Relaxed structures: I41/amd TiO2(112) on Cmce Bi2TeO6(010)

1 cell of TiO2(112) on 1 of Bi2TeO6(010), with [1-10] along [100]; the film is strained by +0.2% and −1.6% in the plane and +0.9% along its normal. The learned potential PET-MAD placed the film on the substrate, for up to three pairs of terminations. DFT then relaxed up to 6 Å on each side of the interface, with the rest of the substrate held and the rest of the film rigid, and the same atoms of each slab alone.

The interface (12 Bi, 68 O, 6 Te and 16 Ti atoms), relaxed in r2SCAN+rVV10:
102
Lattice="5.362 0 0 0 5.3732 0 0 0 57.6" pbc="T T F"
O 1.271 0.973 6.953
O 3.954 1.718 6.951
Bi 2.907 0.309 8.002
Bi 0.225 2.377 8.01
O 5.21 0.562 9.275
O 2.529 2.119 9.278
O 4.227 3.772 10.594
O 1.545 4.286 10.592
Te 5.325 0.004 11.084
Te 2.643 2.679 11.085
O 1.063 1.587 11.548
O 3.744 1.099 11.551
O 2.681 3.08 12.921
O 0 4.98 12.921
Bi 0 2.739 13.935
Bi 2.681 5.321 13.935
O 1.341 1.343 15.241
O 4.021 1.343 15.241
O 1.341 4.03 15.203
O 4.021 4.03 15.203
Bi 0 0.052 16.509
Bi 2.681 2.635 16.509
O 2.681 0.393 17.523
O 0 2.293 17.523
O 1.341 4.03 18.903
O 4.021 4.03 18.903
Te 2.681 0 19.345
Te 0 2.687 19.345
O 1.341 1.343 19.787
O 4.021 1.343 19.787
O 0 3.08 21.167
O 2.681 4.98 21.167
Bi 2.681 2.739 22.181
Bi 0 5.321 22.181
O 1.341 4.03 23.449
O 4.021 4.03 23.449
O 1.341 1.343 23.487
O 4.021 1.343 23.487
Bi 2.681 0.052 24.755
Bi 0 2.635 24.755
O 0 0.393 25.769
O 2.681 2.293 25.769
O 4.282 3.788 27.125
O 1.609 4.266 27.14
Te 2.713 2.693 27.605
Te 0.021 5.351 27.585
O 3.812 1.073 28.053
O 1.152 1.559 28.068
O 2.824 3.196 29.414
O 0.148 4.803 29.365
Bi 2.271 5.337 30.395
Bi 4.93 3.162 30.94
O 4.191 5.177 31.512
O 1.472 3.703 31.759
O 2.078 0.965 32.361
O 3.899 3.204 32.841
Ti 2.219 2.526 33.307
Ti 3.549 5.159 33.379
O 2.291 4.263 34.372
O 3.331 1.408 34.471
O 5.06 5.085 34.494
O 0.718 2.369 34.559
Ti 4.824 1.346 35.622
Ti 0.869 4.016 35.631
O 0.823 0.362 36.604
O 4.826 3.077 36.571
O 2.151 3.683 37.018
O 3.551 0.999 37.063
Ti 2.141 0.041 37.982
Ti 3.539 2.726 37.984
O 2.189 1.741 38.979
O 3.485 4.428 38.977
O 4.868 2.416 39.347
O 0.801 5.105 39.344
Ti 0.858 1.435 40.336
Ti 4.822 4.122 40.335
O 4.87 0.45 41.331
O 0.803 3.137 41.33
O 2.187 1.124 41.699
O 3.482 3.814 41.697
Ti 3.539 0.143 42.689
Ti 2.141 2.831 42.687
O 3.485 1.845 43.683
O 2.189 4.531 43.684
O 0.801 2.522 44.049
O 4.868 5.205 44.052
Ti 4.822 1.539 45.04
Ti 0.858 4.224 45.042
O 0.839 0.549 46.017
O 4.834 3.235 46.017
O 3.505 1.169 46.391
O 2.166 3.853 46.395
Ti 2.219 0.208 47.373
Ti 3.459 2.893 47.374
O 2.199 1.851 48.427
O 3.476 4.539 48.427
O 4.821 2.475 48.645
O 0.855 5.164 48.644
Ti 0.645 1.649 49.668
Ti 5.03 4.335 49.665
O 4.937 0.466 50.663
O 0.738 3.155 50.661

The strained slab of I41/amd TiO2(112) alone (32 O and 16 Ti atoms), relaxed in r2SCAN+rVV10:
48
Lattice="5.362 0 0 0 5.3732 0 0 0 32" pbc="T T F"
O 2.251 1.07 6.847
O 3.401 3.756 6.847
Ti 2.331 2.576 7.833
Ti 3.321 5.263 7.834
O 3.51 1.762 8.874
O 2.141 4.448 8.874
O 0.776 2.384 9.073
O 4.875 5.071 9.072
Ti 4.874 1.324 10.133
Ti 0.78 4.011 10.136
O 0.809 0.373 11.119
O 4.843 3.06 11.12
O 3.507 0.997 11.491
O 2.144 3.683 11.492
Ti 2.129 0.015 12.47
Ti 3.527 2.701 12.472
O 2.178 1.716 13.467
O 3.473 4.403 13.466
O 4.856 2.39 13.835
O 0.789 5.08 13.832
Ti 0.846 1.409 14.825
Ti 4.81 4.097 14.823
O 4.859 0.424 15.819
O 0.792 3.111 15.818
O 2.175 1.099 16.188
O 3.47 3.788 16.185
Ti 3.527 0.118 17.177
Ti 2.129 2.805 17.176
O 3.473 1.82 18.171
O 2.178 4.506 18.172
O 0.789 2.497 18.538
O 4.856 5.18 18.54
Ti 4.81 1.514 19.528
Ti 0.846 4.199 19.53
O 0.828 0.524 20.505
O 4.823 3.21 20.506
O 3.493 1.144 20.879
O 2.154 3.828 20.884
Ti 2.208 0.183 21.862
Ti 3.448 2.868 21.862
O 2.187 1.826 22.915
O 3.464 4.514 22.915
O 4.809 2.45 23.133
O 0.843 5.138 23.132
Ti 0.633 1.623 24.156
Ti 5.019 4.31 24.153
O 0.727 3.129 25.149
O 4.925 0.44 25.151
